Relaxed structures: Si0.78125Ge0.21875/Si0.90625Ge0.09375 on Si(001)

Each layer is strained to the substrate's lattice, and an alloy is one quasirandom cell.

A superlattice of the two layers (Ge12Si84), relaxed in r2SCAN:
96
Lattice="7.682 0 0 0 7.682 0 0 0 32.9078" pbc="T T T"
Si 3.85 0.005 0.685
Si 7.673 0.002 0.682
Ge 3.848 3.838 0.693
Si 7.675 3.841 0.701
Si 1.917 0.023 2.023
Si 5.766 0 2.061
Si 1.899 3.82 2.066
Si 5.784 3.843 2.094
Si 1.914 1.906 3.42
Si 5.77 1.913 3.434
Ge 1.917 5.777 3.43
Si 5.767 5.771 3.444
Si 0.005 1.912 4.799
Si 3.837 1.891 4.774
Si 3.861 5.792 4.813
Si 7.664 5.771 4.827
Si 3.844 0.014 6.188
Si 7.68 0.007 6.179
Si 0.023 3.836 6.158
Ge 3.818 3.83 6.165
Si 1.912 0.021 7.54
Si 5.771 0.026 7.545
Si 1.892 3.821 7.565
Ge 5.793 3.818 7.572
Si 1.887 1.912 8.926
Si 5.794 1.888 8.95
Ge 1.912 5.77 8.951
Ge 5.769 5.799 8.977
Si 0.002 1.909 10.334
Ge 3.839 1.889 10.304
Si 0.006 5.771 10.384
Si 3.834 5.789 10.357
Si 0.004 0.011 11.729
Si 7.679 3.828 11.71
Ge 3.843 3.852 11.734
Si 3.837 7.669 11.741
Si 1.917 0.025 13.089
Si 5.765 0.001 13.095
Si 1.891 3.814 13.095
Si 5.792 3.838 13.111
Si 1.916 1.919 14.473
Si 5.766 1.917 14.465
Ge 1.911 5.761 14.473
Si 5.771 5.763 14.465
Si 3.845 1.923 15.826
Si 7.677 1.916 15.836
Si 3.868 5.758 15.842
Si 7.654 5.764 15.863
Si 3.85 0.002 17.19
Si 7.673 0.005 17.208
Si 3.848 3.837 17.197
Si 7.675 3.834 17.203
Si 1.925 0.001 18.545
Si 5.757 0.005 18.571
Si 1.922 3.839 18.553
Si 5.759 3.835 18.571
Si 1.925 1.914 19.912
Si 5.757 1.92 19.936
Si 1.922 5.766 19.905
Si 5.759 5.761 19.928
Si 0.007 1.915 21.276
Si 3.833 1.915 21.291
Si 0.011 5.765 21.275
Si 3.83 5.765 21.279
Si 0.006 0 22.645
Si 0.031 3.839 22.622
Si 3.81 3.845 22.633
Si 3.834 7.676 22.655
Si 1.916 0.003 24.022
Si 1.916 3.838 24.02
Ge 5.765 3.862 23.996
Si 5.766 7.661 23.999
Si 1.92 1.92 25.394
Ge 5.761 1.894 25.417
Si 1.897 5.761 25.371
Si 5.786 5.785 25.392
Si 0.03 1.919 26.787
Si 3.81 1.917 26.791
Si 0.006 5.765 26.763
Ge 3.835 5.766 26.766
Si 0.006 3.846 28.134
Si 0.012 7.678 28.134
Si 3.829 0.02 28.166
Si 3.835 3.822 28.156
Si 5.772 0.003 29.494
Si 1.916 3.843 29.514
Si 5.765 3.84 29.498
Si 1.91 7.681 29.519
Si 1.911 1.921 30.876
Si 5.772 1.919 30.857
Si 1.916 5.762 30.877
Si 5.765 5.764 30.858
Si 3.85 1.899 32.208
Si 7.673 1.925 32.239
Si 3.846 5.785 32.217
Si 7.677 5.758 32.237
